Relaxed structures from a DFT study of CH3CNCH3 adsorbed on Al/Ni-terminated NiAl(110)

They can include metastable forms and reference structures, such as a clean host or a free molecule. Learned potentials proposed many of the starting structures, and made any amorphous part.

A slab (Al32C3H6NNi32), relaxed in rev-vdW-DF2 with the first 32 atoms held:
74
Lattice="9.9787 0 0 -3.3262 9.408 0 0 0 22.5" pbc="T T F"
Ni 0 0 6
Al 2.495 0 6
Ni 4.989 0 6
Al 7.484 0 6
Al -0.832 2.352 6
Ni 1.663 2.352 6
Al 4.158 2.352 6
Ni 6.652 2.352 6
Ni -1.663 4.704 6
Al 0.832 4.704 6
Ni 3.326 4.704 6
Al 5.821 4.704 6
Al -2.495 7.056 6
Ni 0 7.056 6
Al 2.495 7.056 6
Ni 4.989 7.056 6
Al 0.832 1.176 8.037
Ni 3.326 1.176 8.037
Al 5.821 1.176 8.037
Ni 8.316 1.176 8.037
Ni 0 3.528 8.037
Al 2.495 3.528 8.037
Ni 4.989 3.528 8.037
Al 7.484 3.528 8.037
Al -0.832 5.88 8.037
Ni 1.663 5.88 8.037
Al 4.158 5.88 8.037
Ni 6.653 5.88 8.037
Ni -1.663 8.232 8.037
Al 0.832 8.232 8.037
Ni 3.326 8.232 8.037
Al 5.821 8.232 8.037
Ni 1.663 2.336 10.023
Al 4.167 2.357 10.029
Ni 6.665 2.372 10.009
Ni -1.658 4.704 10.025
Ni 3.323 4.713 10.033
Al 5.835 4.712 10.043
Al 7.484 7.049 10.044
Ni 4.968 7.073 10.05
Al -0.845 9.402 10.047
Ni 6.651 9.398 10.031
Al -0.829 2.346 10.053
Al 0.83 4.691 10.059
Ni 0.03 7.051 10.085
Al 2.491 7.062 10.085
Ni 1.657 9.38 10.08
Al 4.149 9.404 10.096
Ni 3.329 1.207 11.934
Ni 8.341 1.206 11.995
Ni -0.004 3.493 11.984
Ni 5 3.541 11.961
Ni 6.677 5.882 11.985
Ni -1.695 8.203 11.975
Al 5.843 1.24 12.07
Al 2.502 3.484 12.135
Ni 1.739 5.778 12.056
Al -0.811 5.854 12.147
Al 4.219 5.852 12.082
Ni 3.375 8.231 12.136
Al 0.845 1.16 12.169
Al 7.495 3.536 12.168
Al 5.834 8.242 12.174
Al 0.723 8.3 12.172
C 2.459 6.756 13.58
N 1.928 8.018 13.662
H 4.832 0.37 14.712
H 3.61 5.248 14.65
C 3.089 6.197 14.839
C 1.956 8.794 14.91
H 3.797 6.894 15.318
H 2.981 8.937 15.28
H 2.282 5.985 15.564
H 1.356 8.285 15.682

A slab (Al32C3H6NNi32), relaxed in rev-vdW-DF2 with the first 32 atoms held:
74
Lattice="9.9787 0 0 -3.3262 9.408 0 0 0 22.5" pbc="T T F"
Ni 0 0 6
Al 2.495 0 6
Ni 4.989 0 6
Al 7.484 0 6
Al -0.832 2.352 6
Ni 1.663 2.352 6
Al 4.158 2.352 6
Ni 6.652 2.352 6
Ni -1.663 4.704 6
Al 0.832 4.704 6
Ni 3.326 4.704 6
Al 5.821 4.704 6
Al -2.495 7.056 6
Ni 0 7.056 6
Al 2.495 7.056 6
Ni 4.989 7.056 6
Al 0.832 1.176 8.037
Ni 3.326 1.176 8.037
Al 5.821 1.176 8.037
Ni 8.316 1.176 8.037
Ni 0 3.528 8.037
Al 2.495 3.528 8.037
Ni 4.989 3.528 8.037
Al 7.484 3.528 8.037
Al -0.832 5.88 8.037
Ni 1.663 5.88 8.037
Al 4.158 5.88 8.037
Ni 6.653 5.88 8.037
Ni -1.663 8.232 8.037
Al 0.832 8.232 8.037
Ni 3.326 8.232 8.037
Al 5.821 8.232 8.037
Ni 0.011 0 10.025
Ni 4.995 0.005 10.023
Al 7.499 0.021 10.031
Ni 1.646 2.339 10.018
Al 4.145 2.348 10.036
Al 9.137 2.348 10.046
Ni 6.642 2.352 10.028
Ni 8.309 4.695 10.017
Al -2.489 7.064 10.039
Al 0.833 4.699 10.07
Ni 3.332 4.729 10.104
Al 5.822 4.704 10.054
Ni 0.028 7.035 10.069
Al 2.492 7.047 10.1
Ni 4.972 7.059 10.073
Al -0.826 9.402 10.052
Ni 4.967 3.499 11.944
Ni 3.374 8.338 11.933
Ni 3.316 1.182 11.983
Ni 8.315 1.194 11.985
Ni -0.048 3.488 11.973
Ni 6.681 5.9 11.956
Ni -1.66 8.238 11.979
Al 2.458 3.506 12.101
Al -0.876 5.867 12.123
Ni 1.564 5.908 12.116
Al 0.826 8.271 12.134
Al 0.826 1.173 12.169
Al 5.811 1.195 12.174
Al 7.454 3.536 12.167
Al 4.242 5.875 12.23
Al 5.846 8.256 12.151
C 2.236 5.904 13.908
N 3.546 5.944 14.033
H 0.322 5.737 14.908
C 1.383 5.874 15.144
H 5.33 6.052 15.109
C 4.254 5.962 15.311
H 1.5 6.822 15.7
H 1.703 5.061 15.821
H 4.08 5.03 15.874
H 3.933 6.813 15.932

A slab (Al32C3H6NNi32), relaxed in rev-vdW-DF2 with the first 32 atoms held:
74
Lattice="9.9787 0 0 -3.3262 9.408 0 0 0 22.5" pbc="T T F"
Ni 0 0 6
Al 2.495 0 6
Ni 4.989 0 6
Al 7.484 0 6
Al -0.832 2.352 6
Ni 1.663 2.352 6
Al 4.158 2.352 6
Ni 6.652 2.352 6
Ni -1.663 4.704 6
Al 0.832 4.704 6
Ni 3.326 4.704 6
Al 5.821 4.704 6
Al -2.495 7.056 6
Ni 0 7.056 6
Al 2.495 7.056 6
Ni 4.989 7.056 6
Al 0.832 1.176 8.037
Ni 3.326 1.176 8.037
Al 5.821 1.176 8.037
Ni 8.316 1.176 8.037
Ni 0 3.528 8.037
Al 2.495 3.528 8.037
Ni 4.989 3.528 8.037
Al 7.484 3.528 8.037
Al -0.832 5.88 8.037
Ni 1.663 5.88 8.037
Al 4.158 5.88 8.037
Ni 6.653 5.88 8.037
Ni -1.663 8.232 8.037
Al 0.832 8.232 8.037
Ni 3.326 8.232 8.037
Al 5.821 8.232 8.037
Ni 4.979 0.009 10.016
Al 7.478 0.023 10.038
Ni 9.964 0.008 10.022
Al 9.136 2.353 10.047
Al 0.817 4.699 10.035
Ni 8.312 4.704 10.015
Al -2.495 7.067 10.03
Ni -0.015 7.059 10.017
Al 2.487 7.074 10.045
Al -0.852 9.388 10.018
Ni 1.67 2.346 10.054
Al 4.151 2.381 10.106
Ni 6.622 2.383 10.062
Ni 3.309 4.72 10.123
Al 5.798 4.71 10.091
Ni 4.986 7.055 10.057
Ni 3.263 1.056 11.916
Ni 1.611 5.893 11.917
Ni 6.721 5.943 11.945
Ni 8.308 1.186 11.978
Ni -0.015 3.522 11.972
Ni -1.676 8.223 11.975
Ni 3.323 8.292 11.96
Al 5.808 1.167 12.118
Al 7.522 3.544 12.143
Ni 5.084 3.551 12.147
Al 0.808 1.167 12.164
Al 2.423 3.526 12.194
Al -0.826 5.881 12.165
Al 4.115 6.002 12.194
Al 0.832 8.216 12.157
Al 5.82 8.261 12.159
N 3.642 3.646 13.727
C 4.424 4.761 13.751
H 3.068 1.809 14.57
H 5.922 5.915 14.771
C 3.617 2.714 14.866
C 5.248 5.07 14.969
H 4.628 2.422 15.184
H 5.859 4.219 15.313
H 3.098 3.193 15.712
H 4.577 5.354 15.801

A slab (Al32C3H6NNi32), relaxed in rev-vdW-DF2 with the first 32 atoms held:
74
Lattice="9.9787 0 0 -3.3262 9.408 0 0 0 22.5" pbc="T T F"
Ni 0 0 6
Al 2.495 0 6
Ni 4.989 0 6
Al 7.484 0 6
Al -0.832 2.352 6
Ni 1.663 2.352 6
Al 4.158 2.352 6
Ni 6.652 2.352 6
Ni -1.663 4.704 6
Al 0.832 4.704 6
Ni 3.326 4.704 6
Al 5.821 4.704 6
Al -2.495 7.056 6
Ni 0 7.056 6
Al 2.495 7.056 6
Ni 4.989 7.056 6
Al 0.832 1.176 8.037
Ni 3.326 1.176 8.037
Al 5.821 1.176 8.037
Ni 8.316 1.176 8.037
Ni 0 3.528 8.037
Al 2.495 3.528 8.037
Ni 4.989 3.528 8.037
Al 7.484 3.528 8.037
Al -0.832 5.88 8.037
Ni 1.663 5.88 8.037
Al 4.158 5.88 8.037
Ni 6.653 5.88 8.037
Ni -1.663 8.232 8.037
Al 0.832 8.232 8.037
Ni 3.326 8.232 8.037
Al 5.821 8.232 8.037
Al 2.51 0.021 10.032
Al 4.158 2.342 10.047
Ni 6.646 2.342 10.017
Al -0.826 2.36 10.038
Ni 1.66 2.362 10.025
Ni 3.321 4.685 10.018
Al 2.496 7.042 10.036
Ni 0.004 7.063 10.023
Ni 1.667 9.398 10.028
Al 7.484 0.001 10.054
Al 0.826 4.707 10.052
Al 5.817 4.704 10.072
Ni 8.288 4.722 10.068
Ni 5.011 7.069 10.103
Al 7.477 7.051 10.098
Ni -3.318 9.391 10.075
Ni 3.306 8.2 11.945
Ni -1.579 8.31 11.933
Ni 3.344 1.181 11.986
Ni 8.325 1.21 11.955
Ni 0.005 3.532 11.979
Ni 4.969 3.471 11.975
Ni 1.675 5.872 11.982
Al 0.846 1.208 12.149
Al 7.486 3.482 12.124
Al 4.152 5.838 12.104
Ni 6.719 5.799 12.117
Al -0.789 5.886 12.13
Al 5.838 1.15 12.167
Al 2.495 3.522 12.168
Al 0.853 8.229 12.175
Al 5.784 8.309 12.23
C 6.533 6.448 13.907
N 6.113 7.69 14.031
H 7.129 4.624 14.913
C 6.838 5.654 15.145
H 5.571 9.394 15.104
C 5.919 8.372 15.308
H 7.66 6.135 15.706
H 5.96 5.63 15.815
H 5.163 7.859 15.924
H 6.861 8.422 15.878
